Relaxed structures: F-43m GaP(110) on R-3m Bi2Te3(0001)

4 cells of GaP(110) on 5 of Bi2Te3(0001), with [1-10] along [10-10]; the film is strained by +1.1% and −1.0% in the plane and −0.1% along its normal. The learned potential PET-MAD placed the film on the substrate, for up to three pairs of terminations. DFT then relaxed up to 6 Å on each side of the interface, with the rest of the substrate held and the rest of the film rigid, and the same atoms of each slab alone.

The interface (30 Bi, 40 Ga, 40 P and 45 Te atoms), relaxed in r2SCAN+rVV10:
155
Lattice="0 7.6092 0 -10.983 -3.8046 0 0 0 64" pbc="T T F"
Te -10.976 -3.8 7.544
Te -8.779 0.005 7.544
Te -4.386 0.005 7.544
Te -6.583 3.81 7.544
Te -2.189 3.81 7.544
Bi -8.78 -2.531 9.252
Bi -10.976 1.273 9.252
Bi -6.583 1.273 9.252
Bi -2.19 1.273 9.252
Bi -4.386 5.078 9.252
Te -10.979 -1.264 11.316
Te -6.586 -1.264 11.316
Te -8.783 2.54 11.316
Te -4.39 2.54 11.316
Te -2.193 6.345 11.316
Bi -8.786 0 13.352
Bi -4.393 0 13.352
Bi 0 0 13.352
Bi -6.59 3.805 13.352
Bi -2.197 3.805 13.352
Te -8.786 -2.536 15.071
Te -6.59 1.268 15.071
Te -2.197 1.268 15.071
Te -4.393 5.073 15.071
Te 0 5.073 15.071
Te -6.59 -1.268 18.084
Te -8.786 2.536 18.084
Te -4.393 2.536 18.084
Te 0 2.536 18.084
Te -2.197 6.341 18.084
Bi -8.786 0 19.802
Bi -4.393 0 19.802
Bi 0 0 19.802
Bi -6.59 3.805 19.802
Bi -2.197 3.805 19.802
Te -8.786 -2.536 21.841
Te -6.59 1.268 21.841
Te -2.197 1.268 21.841
Te -4.393 5.073 21.841
Te 0 5.073 21.841
Bi -6.59 -1.268 23.879
Bi -8.786 2.536 23.879
Bi -4.393 2.536 23.879
Bi 0 2.536 23.879
Bi -2.197 6.341 23.879
Te -8.786 0 25.598
Te -4.393 0 25.598
Te 0 0 25.598
Te -6.59 3.805 25.598
Te -2.197 3.805 25.598
Te -8.786 -2.536 28.611
Te -6.59 1.268 28.611
Te -2.197 1.268 28.611
Te -4.393 5.073 28.611
Te 0 5.073 28.611
Bi -6.59 -1.268 30.33
Bi -8.786 2.536 30.33
Bi -4.393 2.536 30.33
Bi 0 2.536 30.33
Bi -2.197 6.341 30.33
Te -4.413 -0.013 32.329
Te -10.966 3.783 32.316
Te -8.815 0.005 32.405
Te -6.581 3.804 32.371
Te -2.192 3.821 32.417
Bi -2.186 1.218 34.325
Bi -8.776 -2.546 34.398
Bi -6.586 1.212 34.396
Bi -0.017 5.046 34.471
Bi -4.396 5.079 34.452
Te -4.325 2.507 36.009
Te -0.058 2.5 36.049
Te -8.697 2.52 36.145
Te -6.658 -1.279 36.163
Te -2.227 6.336 36.222
P -4.932 0.568 38.85
P -10.432 -3.23 38.856
P -10.428 0.574 38.869
P -4.942 4.381 38.861
Ga -9.212 2.477 39.327
Ga -3.713 6.276 39.327
Ga -9.257 -1.33 39.423
Ga -3.772 2.476 39.424
Ga -6.142 0.566 40.88
Ga -0.655 0.571 40.886
P -7.517 2.476 40.925
Ga -6.143 4.386 40.89
Ga -0.652 4.378 40.893
P -2.034 6.278 40.934
P -7.528 -1.329 40.958
P -2.032 2.475 40.953
P -10.296 -3.237 42.847
P -4.806 0.57 42.846
Ga -8.919 -1.331 42.881
P -10.294 0.575 42.851
Ga -8.903 2.474 42.859
Ga -3.424 2.473 42.877
P -4.804 4.378 42.85
Ga -3.417 6.279 42.866
P -7.536 -1.331 44.779
Ga -6.158 0.571 44.778
Ga -0.666 0.571 44.778
P -7.536 2.474 44.779
P -2.044 2.474 44.779
Ga -6.158 4.375 44.778
Ga -0.666 4.375 44.778
P -2.044 6.278 44.779
P -10.282 -3.233 46.698
Ga -8.903 -1.331 46.698
P -10.282 0.571 46.698
P -4.79 0.571 46.698
Ga -8.903 2.473 46.698
Ga -3.412 2.473 46.698
P -4.79 4.376 46.698
Ga -3.412 6.278 46.698
P -7.536 -1.331 48.617
Ga -6.158 0.571 48.617
Ga -0.666 0.571 48.617
P -7.536 2.474 48.617
P -2.044 2.474 48.617
Ga -6.158 4.375 48.617
Ga -0.666 4.375 48.617
P -2.044 6.278 48.617
P -10.282 -3.233 50.537
Ga -8.903 -1.331 50.537
P -10.282 0.571 50.537
P -4.79 0.571 50.537
Ga -8.903 2.473 50.537
Ga -3.412 2.473 50.537
P -4.79 4.376 50.537
Ga -3.412 6.278 50.537
Ga -6.171 0.571 52.431
Ga -0.68 0.571 52.431
Ga -6.171 4.375 52.431
Ga -0.68 4.375 52.431
P -7.56 -1.331 52.469
P -7.56 2.473 52.469
P -2.068 2.473 52.469
P -2.068 6.278 52.469
P -10.282 -3.236 54.359
Ga -8.903 -1.334 54.443
P -10.282 0.568 54.359
P -4.79 0.568 54.359
Ga -8.903 2.47 54.443
Ga -3.412 2.47 54.443
P -4.79 4.373 54.359
Ga -3.412 6.275 54.443
Ga -6.542 0.566 55.882
Ga -1.05 0.566 55.882
Ga -6.542 4.37 55.882
Ga -1.05 4.37 55.882
P -7.692 -1.337 56.486
P -7.692 2.467 56.486
P -2.2 2.467 56.486
P -2.2 6.272 56.486

The strained slab of F-43m GaP(110) alone (40 Ga and 40 P atoms), relaxed in r2SCAN+rVV10:
80
Lattice="0 7.6092 0 -10.983 -3.8046 0 0 0 30.72" pbc="T T F"
P -10.438 -3.239 6.532
P -10.437 0.565 6.533
P -4.945 0.566 6.532
P -4.946 4.37 6.532
Ga -9.289 -1.337 7.138
Ga -9.287 2.468 7.137
Ga -3.795 2.469 7.136
Ga -3.796 6.273 7.137
Ga -6.158 0.57 8.575
Ga -0.667 0.571 8.576
Ga -6.158 4.374 8.576
Ga -0.668 4.375 8.576
P -7.536 -1.334 8.661
P -7.537 2.472 8.66
P -2.045 2.471 8.66
P -2.046 6.278 8.662
P -10.305 -3.233 10.55
P -10.306 0.573 10.549
P -4.814 0.573 10.55
Ga -8.918 -1.331 10.588
Ga -8.918 2.474 10.587
Ga -3.426 2.474 10.587
P -4.813 4.376 10.55
Ga -3.427 6.28 10.588
P -7.536 -1.33 12.481
Ga -6.158 0.572 12.481
Ga -0.667 0.572 12.481
P -7.536 2.475 12.481
P -2.045 2.475 12.481
Ga -6.158 4.376 12.481
Ga -0.667 4.376 12.481
P -2.045 6.279 12.481
P -10.282 -3.232 14.401
Ga -8.904 -1.331 14.401
P -10.282 0.572 14.401
P -4.791 0.572 14.401
Ga -8.904 2.474 14.401
Ga -3.412 2.474 14.401
P -4.791 4.377 14.401
Ga -3.412 6.279 14.401
P -7.536 -1.33 16.32
Ga -6.158 0.572 16.32
Ga -0.667 0.572 16.32
P -7.536 2.475 16.32
P -2.045 2.475 16.32
Ga -6.158 4.376 16.32
Ga -0.667 4.376 16.32
P -2.045 6.279 16.32
P -10.282 -3.232 18.24
Ga -8.904 -1.331 18.24
P -10.282 0.572 18.24
P -4.791 0.572 18.24
Ga -8.904 2.474 18.24
Ga -3.412 2.474 18.24
P -4.791 4.377 18.24
Ga -3.412 6.279 18.24
Ga -6.172 0.572 20.134
Ga -0.68 0.572 20.134
Ga -6.172 4.376 20.134
Ga -0.68 4.376 20.134
P -7.56 -1.331 20.172
P -7.56 2.474 20.172
P -2.069 2.474 20.172
P -2.069 6.279 20.172
P -10.282 -3.235 22.062
Ga -8.904 -1.333 22.146
P -10.282 0.569 22.062
P -4.791 0.569 22.062
Ga -8.904 2.471 22.146
Ga -3.413 2.471 22.146
P -4.791 4.374 22.062
Ga -3.413 6.276 22.146
Ga -6.542 0.566 23.585
Ga -1.051 0.567 23.585
Ga -6.542 4.371 23.585
Ga -1.051 4.371 23.585
P -7.692 -1.336 24.189
P -7.692 2.468 24.189
P -2.201 2.468 24.189
P -2.201 6.273 24.189
